Relaxed structures: C2/m TaSb2(20-1) on P63/mmc Ti(10-11)

3 cells of TaSb2(20-1) on 5 of Ti(10-11), with [132] along [4-51-3]; the film is strained by +1.3% and −4.0% in the plane and +1.1% along its normal. The learned potential PET-MAD placed the film on the substrate, for up to three pairs of terminations. DFT then relaxed up to 6 Å on each side of the interface, with the rest of the substrate held and the rest of the film rigid, and the same atoms of each slab alone.

The interface (36 Sb, 18 Ta and 60 Ti atoms), relaxed in r2SCAN+rVV10:
114
Lattice="-7.325 -5.2863 0 7.325 -5.2863 0 0 0 40.32" pbc="T T F"
Ti -5.869 -5.401 6.901
Ti -2.938 -5.401 6.901
Ti -0.009 -5.4 6.901
Ti 2.922 -5.401 6.901
Ti 5.852 -5.401 6.901
Ti -1.476 -7.837 7.286
Ti 1.454 -7.837 7.286
Ti -2.941 -2.551 7.286
Ti -0.011 -2.551 7.286
Ti 2.919 -2.551 7.286
Ti 0.001 -9.565 8.928
Ti -4.394 -4.278 8.928
Ti -1.464 -4.278 8.928
Ti 1.466 -4.278 8.928
Ti 4.396 -4.278 8.928
Ti -2.934 -6.689 9.36
Ti -0.004 -6.689 9.36
Ti 2.926 -6.689 9.36
Ti -1.469 -1.403 9.36
Ti 1.461 -1.403 9.36
Ti -1.466 -8.329 11.194
Ti 1.464 -8.329 11.194
Ti -2.931 -3.043 11.194
Ti -0.001 -3.043 11.194
Ti 2.929 -3.043 11.194
Ti -4.395 -5.483 11.562
Ti -1.465 -5.483 11.562
Ti 1.465 -5.483 11.562
Ti 4.395 -5.483 11.562
Ti 0 -0.197 11.562
Ti -2.93 -7.111 13.417
Ti 0 -7.111 13.417
Ti 2.93 -7.111 13.417
Ti -1.465 -1.825 13.417
Ti 1.465 -1.825 13.417
Ti 5.814 -4.265 13.726
Ti -2.907 -4.234 13.745
Ti 0.028 -4.252 13.826
Ti 2.901 -4.275 13.804
Ti -5.881 -4.31 13.878
Ti -1.436 -5.877 15.539
Ti -0.218 -0.667 15.608
Ti 4.399 -5.886 15.677
Ti -4.16 -5.806 15.659
Ti 1.462 -5.901 15.774
Ti -0.102 -8.369 15.933
Ti -2.937 -8.343 15.972
Ti 1.471 -2.951 16.003
Ti 2.92 -8.264 16.057
Ti -1.558 -3.143 16.112
Ti -5.95 -4.94 17.37
Ti 0.148 -4.701 17.892
Ti 2.956 -4.641 17.87
Ti 5.83 -4.566 17.984
Ti -4.317 -7.011 18.135
Ti -1.712 -6.753 18.056
Ti 0.045 -1.947 18.118
Ti 0.964 -7.717 18.292
Ti 4.232 -7.053 18.291
Ti -3.196 -4.398 18.275
Sb -5.366 -4.704 20.101
Sb 2.087 -6.276 20.204
Sb 1.855 -2.958 20.241
Sb -1.15 -8.168 20.305
Sb -1.238 -4.702 20.297
Sb -1.267 -1.068 20.346
Ta -3.301 -6.455 21.113
Ta 4.074 -4.585 21.146
Ta -3.316 -2.918 21.154
Ta 1.152 -8.156 22.243
Ta 1.088 -4.66 22.334
Ta 1.078 -1.119 22.283
Sb -1.023 -6.426 22.866
Sb 6.329 -4.611 22.901
Sb -1.041 -2.899 22.879
Sb 3.199 -6.39 23.279
Sb -4.157 -4.672 23.258
Sb 3.148 -2.879 23.285
Sb 1.283 -8.179 25.26
Sb 1.283 -4.655 25.26
Sb 1.283 -1.13 25.26
Sb -1.827 -6.396 25.578
Sb 5.499 -4.634 25.578
Sb -1.827 -2.872 25.578
Ta 3.375 -6.404 26.226
Ta -3.95 -4.641 26.226
Ta 3.375 -2.879 26.226
Ta 0.435 -9.938 27.397
Ta 0.435 -6.413 27.397
Ta 0.435 -2.889 27.397
Sb -1.686 -8.174 28.043
Sb 5.64 -6.412 28.043
Sb -1.685 -4.649 28.043
Sb 2.527 -8.163 28.365
Sb -4.798 -6.401 28.365
Sb 2.527 -4.639 28.365
Sb 0.618 -9.932 30.301
Sb 0.618 -6.408 30.301
Sb 0.618 -2.884 30.301
Sb -2.515 -8.167 30.74
Sb 4.81 -6.405 30.74
Sb -2.515 -4.643 30.74
Ta 2.688 -8.167 31.301
Ta -4.636 -6.405 31.301
Ta 2.688 -4.643 31.301
Ta -0.201 -8.17 32.354
Ta -0.201 -4.646 32.354
Ta -0.201 -1.121 32.354
Sb -2.328 -6.399 33.263
Sb 4.997 -4.637 33.263
Sb -2.328 -2.874 33.263
Sb 1.766 -6.409 33.524
Sb -5.559 -4.647 33.524
Sb 1.766 -2.885 33.524

The strained slab of C2/m TaSb2(20-1) alone (36 Sb and 18 Ta atoms), relaxed in r2SCAN+rVV10:
54
Lattice="-7.325 -5.2863 0 7.325 -5.2863 0 0 0 26.88" pbc="T T F"
Sb 1.963 -6.422 6.746
Sb -5.362 -4.66 6.746
Sb 1.963 -2.898 6.746
Sb -1.257 -8.184 6.865
Sb -1.257 -4.66 6.865
Sb -1.257 -1.135 6.865
Ta -3.378 -6.422 7.856
Ta 3.947 -4.66 7.856
Ta -3.378 -2.898 7.856
Ta 1.11 -8.184 8.926
Ta 1.109 -4.66 8.926
Ta 1.109 -1.135 8.926
Sb -1.047 -6.421 9.444
Sb 6.278 -4.659 9.444
Sb -1.047 -2.897 9.444
Sb 3.153 -6.421 9.941
Sb -4.171 -4.659 9.941
Sb 3.154 -2.897 9.941
Sb 1.257 -8.189 11.89
Sb 1.257 -4.665 11.89
Sb 1.257 -1.141 11.89
Sb -1.852 -6.406 12.209
Sb 5.473 -4.644 12.209
Sb -1.852 -2.882 12.209
Ta 3.35 -6.414 12.856
Ta -3.976 -4.652 12.856
Ta 3.35 -2.889 12.856
Ta 0.409 -9.948 14.027
Ta 0.409 -6.424 14.027
Ta 0.409 -2.9 14.027
Sb -1.711 -8.184 14.673
Sb 5.614 -6.422 14.673
Sb -1.711 -4.66 14.673
Sb 2.501 -8.174 14.995
Sb -4.824 -6.412 14.995
Sb 2.501 -4.649 14.995
Sb 0.592 -9.942 16.931
Sb 0.592 -6.418 16.931
Sb 0.592 -2.894 16.931
Sb -2.541 -8.177 17.37
Sb 4.784 -6.415 17.37
Sb -2.541 -4.653 17.37
Ta 2.663 -8.177 17.931
Ta -4.662 -6.415 17.931
Ta 2.663 -4.653 17.931
Ta -0.227 -8.18 18.984
Ta -0.227 -4.656 18.984
Ta -0.227 -1.132 18.984
Sb -2.354 -6.409 19.893
Sb 4.971 -4.647 19.893
Sb -2.354 -2.885 19.893
Sb 1.74 -6.419 20.154
Sb -5.585 -4.657 20.154
Sb 1.74 -2.895 20.154
